Relaxed structures: I41/a CaMoO4(001) on P-1 HfZrO4(001) [baddeleyite (001)]

1 cell of CaMoO4(001) on 1 of HfZrO4(001), with [010] along [100]; the film is strained by −0.3% and −1.8% in the plane and +0.7% along its normal. The learned potential PET-MAD placed the film on the substrate, for up to three pairs of terminations. DFT then relaxed up to 6 Å on each side of the interface, with the rest of the substrate held and the rest of the film rigid, and the same atoms of each slab alone.

The strained slab of I41/a CaMoO4(001) alone (7 Ca, 7 Mo and 28 O atoms), relaxed in r2SCAN+rVV10:
42
Lattice="5.1182 0 0 0.0125 5.1936 0 0 0 33.6" pbc="T T F"
O 1.665 1.461 7.319
O 5.068 3.788 7.32
Ca 3.36 0.026 8.339
Mo 0.807 2.624 8.305
O 4.644 1.742 9.216
O 2.089 3.504 9.217
O 2.039 0.866 10.152
O 4.694 4.379 10.151
Mo 0.801 0.026 11.113
Ca 3.365 2.623 11.092
O 5.113 1.281 12.074
O 1.62 3.967 12.077
O 2.543 1.27 12.982
O 4.189 3.978 12.978
Mo 3.359 0.025 13.954
Ca 0.806 2.623 13.959
O 4.598 0.842 14.93
O 2.14 4.395 14.935
O 2.135 1.799 15.826
O 4.602 3.438 15.83
Ca 0.801 0.025 16.802
Mo 3.365 2.623 16.808
O 4.183 1.381 17.784
O 2.549 3.868 17.78
O 1.623 1.381 18.669
O 5.109 3.867 18.674
Mo 0.806 2.622 19.645
Ca 3.359 0.026 19.651
O 4.693 1.799 20.626
O 2.045 3.438 20.621
O 2.047 0.832 21.543
O 4.687 4.407 21.543
Mo 0.8 0.026 22.511
Ca 3.365 2.621 22.519
O 5.08 1.274 23.463
O 1.647 3.969 23.462
O 2.484 1.31 24.413
O 4.244 3.932 24.417
Mo 3.355 0.023 25.325
Ca 0.804 2.619 25.278
O 4.515 0.898 26.302
O 2.202 4.345 26.299

The interface (7 Ca, 8 Hf, 7 Mo, 60 O and 8 Zr atoms), relaxed in r2SCAN+rVV10:
90
Lattice="5.1182 0 0 0.0125 5.1936 0 0 0 53.76" pbc="T T F"
O 3.239 4.133 6.571
O 0.469 1.612 6.891
Hf 2.005 2.866 7.495
Zr 4.379 0.219 7.699
O 0.769 4.178 8.235
O 2.803 1.336 8.631
O 3.156 3.843 9.153
O 5.11 0.973 9.671
Zr 1.675 5.004 10.064
Hf 3.931 2.415 10.447
O 0.477 3.546 10.811
O 2.356 1.329 11.397
O 2.816 3.974 11.714
O 4.668 1.769 12.385
Hf 1.277 2.839 12.663
Zr 3.487 0.25 13.091
O 0.108 4.355 13.366
O 1.907 1.379 14.078
O 2.418 3.871 14.294
O 4.216 0.894 15.006
Zr 0.838 4.999 15.281
Hf 3.048 2.41 15.709
O 4.775 3.48 15.986
O 1.483 1.296 16.69
O 1.979 3.943 16.906
O 3.805 1.758 17.609
Hf 0.415 2.828 17.886
Zr 2.624 0.239 18.314
O 4.364 4.344 18.59
O 1.045 1.368 19.302
O 1.555 3.859 19.518
O 3.354 0.883 20.23
Zr 5.094 4.988 20.505
Hf 2.185 2.399 20.933
O 3.913 3.469 21.21
O 0.629 1.278 21.903
O 1.108 3.927 22.181
O 2.964 1.725 22.801
Hf 4.654 2.824 23.136
Zr 1.758 0.257 23.54
O 3.497 4.33 23.827
O 0.25 1.401 24.491
O 0.711 3.879 24.928
O 2.607 1.054 25.374
Zr 4.191 5.014 25.757
Hf 1.396 2.362 26.201
O 3.113 3.619 26.623
O 0.074 1.016 27.083
O 0.834 3.575 28.105
O 2.524 1.413 28.255
Ca 4.437 0.14 29.101
Mo 1.806 2.644 29.27
O 3.114 3.584 30.042
O 0.594 1.804 30.284
O 0.629 4.444 30.938
O 3.071 0.977 31.001
Mo 1.796 0.154 31.933
Ca 4.367 2.751 31.978
O 0.988 1.363 32.95
O 2.605 4.095 32.905
O 3.536 1.388 33.829
O 0.063 4.096 33.824
Mo 4.351 0.143 34.8
Ca 1.798 2.74 34.806
O 0.472 0.959 35.776
O 3.132 4.513 35.782
O 3.127 1.916 36.673
O 0.476 3.556 36.676
Ca 1.793 0.142 37.649
Mo 4.357 2.74 37.655
O 0.057 1.499 38.63
O 3.542 3.986 38.627
O 2.616 1.499 39.516
O 0.983 3.985 39.521
Ca 4.351 0.144 40.497
Mo 1.799 2.74 40.492
O 0.567 1.916 41.473
O 3.037 3.556 41.468
O 3.04 0.949 42.39
O 0.561 4.525 42.39
Mo 1.792 0.144 43.357
Ca 4.357 2.739 43.366
O 0.955 1.392 44.31
O 2.639 4.086 44.308
O 3.476 1.427 45.259
O 0.118 4.049 45.264
Ca 1.796 2.737 46.125
Mo 4.347 0.141 46.172
O 0.389 1.015 47.149
O 3.194 4.463 47.146
